Relaxed structures: ZrNi6Ge6

In ZrNi6Ge6, one Ge atom in 18 (site 2 of 3) was replaced by Al or Ga. All runs used one cell of 39 atoms, in which the atoms and the lattice relaxed.

ZrNi6Ge6 (P-31m), relaxed in r2SCAN:
{"group": "P-31m", "cell": {"a": 5.076, "c": 7.737}, "sites": [["Ge", "2c", "1/3", "2/3", 0], ["Ge", "2d", "1/3", "2/3", 0.5], ["Ge", "2e", 0, 0, 0.3406], ["Ni", "6k", 0, 0.4988, 0.7498], ["Zr", "1a", 0, 0, 0]]}

ZrNi6Ge6 (P-31m), relaxed in r2SCAN+SOC:
{"group": "P-31m", "cell": {"a": 5.077, "c": 7.735}, "sites": [["Ge", "2c", "1/3", "2/3", 0], ["Ge", "2d", "1/3", "2/3", 0.5], ["Ge", "2e", 0, 0, 0.3407], ["Ni", "6k", 0, 0.4988, 0.7499], ["Zr", "1a", 0, 0, 0]]}

Al substituting for Ge (site 2 of 3) in ZrNi6Ge6 (P-31m), 1 in 18, relaxed in r2SCAN:
{"group": "R32", "cell": {"a": 8.772, "c": 23.294}, "sites": [["Al", "3a", 0, 0, 0], ["Ge", "3b", 0, 0, 0.5], ["Ge", "6c", 0, 0, 0.1673], ["Ge", "6c", 0, 0, 0.3336], ["Ge", "9d", 0, 0.3279, 0], ["Ge", "9e", 0, 0.332, 0.5], ["Ge", "18f", 0.0002, 0.6728, 0.053], ["Ni", "18f", 0.0078, 0.171, 0.0849], ["Ni", "18f", 0.0095, 0.171, 0.7495], ["Ni", "18f", 0.0133, 0.1733, 0.4164], ["Zr", "9e", 0, 0.6665, 0.5]]}

Al substituting for Ge (site 2 of 3) in ZrNi6Ge6 (P-31m), 1 in 18, relaxed in PBEsol:
{"group": "R32", "cell": {"a": 8.712, "c": 23.312}, "sites": [["Al", "3a", 0, 0, 0], ["Ge", "3b", 0, 0, 0.5], ["Ge", "6c", 0, 0, 0.1673], ["Ge", "6c", 0, 0, 0.3335], ["Ge", "9d", 0, 0.328, 0], ["Ge", "9e", 0, 0.3322, 0.5], ["Ge", "18f", 0.0001, 0.6708, 0.0531], ["Ni", "18f", 0.0007, 0.1669, 0.7497], ["Ni", "18f", 0.0015, 0.1677, 0.085], ["Ni", "18f", 0.0036, 0.1684, 0.4167], ["Zr", "9e", 0, 0.6665, 0.5]]}

Al substituting for Ge (site 2 of 3) in ZrNi6Ge6 (P-31m), 1 in 18, relaxed in r2SCAN+SOC:
{"group": "R32", "cell": {"a": 8.773, "c": 23.283}, "sites": [["Al", "3a", 0, 0, 0], ["Ge", "3b", 0, 0, 0.5], ["Ge", "6c", 0, 0, 0.1674], ["Ge", "6c", 0, 0, 0.3336], ["Ge", "9d", 0, 0.3279, 0], ["Ge", "9e", 0, 0.3322, 0.5], ["Ge", "18f", 0.0001, 0.6727, 0.053], ["Ni", "18f", 0.0072, 0.1706, 0.0849], ["Ni", "18f", 0.0087, 0.1707, 0.7495], ["Ni", "18f", 0.0124, 0.1729, 0.4165], ["Zr", "9e", 0, 0.6666, 0.5]]}

Ga substituting for Ge (site 2 of 3) in ZrNi6Ge6 (P-31m), 1 in 18, relaxed in r2SCAN:
{"group": "R32", "cell": {"a": 8.784, "c": 23.269}, "sites": [["Ga", "3a", 0, 0, 0], ["Ge", "3b", 0, 0, 0.5], ["Ge", "6c", 0, 0, 0.1671], ["Ge", "6c", 0, 0, 0.3335], ["Ge", "9d", 0, 0.3303, 0], ["Ge", "9e", 0, 0.3324, 0.5], ["Ge", "18f", 0, 0.6703, 0.053], ["Ni", "18f", 0.0086, 0.1717, 0.0847], ["Ni", "18f", 0.0092, 0.1709, 0.7497], ["Ni", "18f", 0.0124, 0.1728, 0.4165], ["Zr", "9e", 0, 0.6666, 0.5]]}

Ga substituting for Ge (site 2 of 3) in ZrNi6Ge6 (P-31m), 1 in 18, relaxed in PBEsol:
{"group": "R32", "cell": {"a": 8.721, "c": 23.285}, "sites": [["Ga", "3a", 0, 0, 0], ["Ge", "3b", 0, 0, 0.5], ["Ge", "6c", 0, 0, 0.1671], ["Ge", "6c", 0, 0, 0.3335], ["Ge", "9d", 0, 0.3302, 0], ["Ge", "9e", 0, 0.3325, 0.5], ["Ge", "18f", 0.0001, 0.6693, 0.0531], ["Ni", "18f", 0.0008, 0.1669, 0.7499], ["Ni", "18f", 0.0016, 0.168, 0.0848], ["Ni", "18f", 0.0034, 0.1683, 0.4167], ["Zr", "9e", 0, 0.6665, 0.5]]}

Ga substituting for Ge (site 2 of 3) in ZrNi6Ge6 (P-31m), 1 in 18, relaxed in r2SCAN+SOC:
{"group": "R32", "cell": {"a": 8.785, "c": 23.254}, "sites": [["Ga", "3a", 0, 0, 0], ["Ge", "3b", 0, 0, 0.5], ["Ge", "6c", 0, 0, 0.1671], ["Ge", "6c", 0, 0, 0.3335], ["Ge", "9d", 0, 0.3304, 0], ["Ge", "9e", 0, 0.3325, 0.5], ["Ge", "18f", 0, 0.6703, 0.947], ["Ni", "18f", 0.0087, 0.1717, 0.0847], ["Ni", "18f", 0.0093, 0.171, 0.7497], ["Ni", "18f", 0.0126, 0.1729, 0.4166], ["Zr", "9e", 0, 0.6666, 0.5]]}
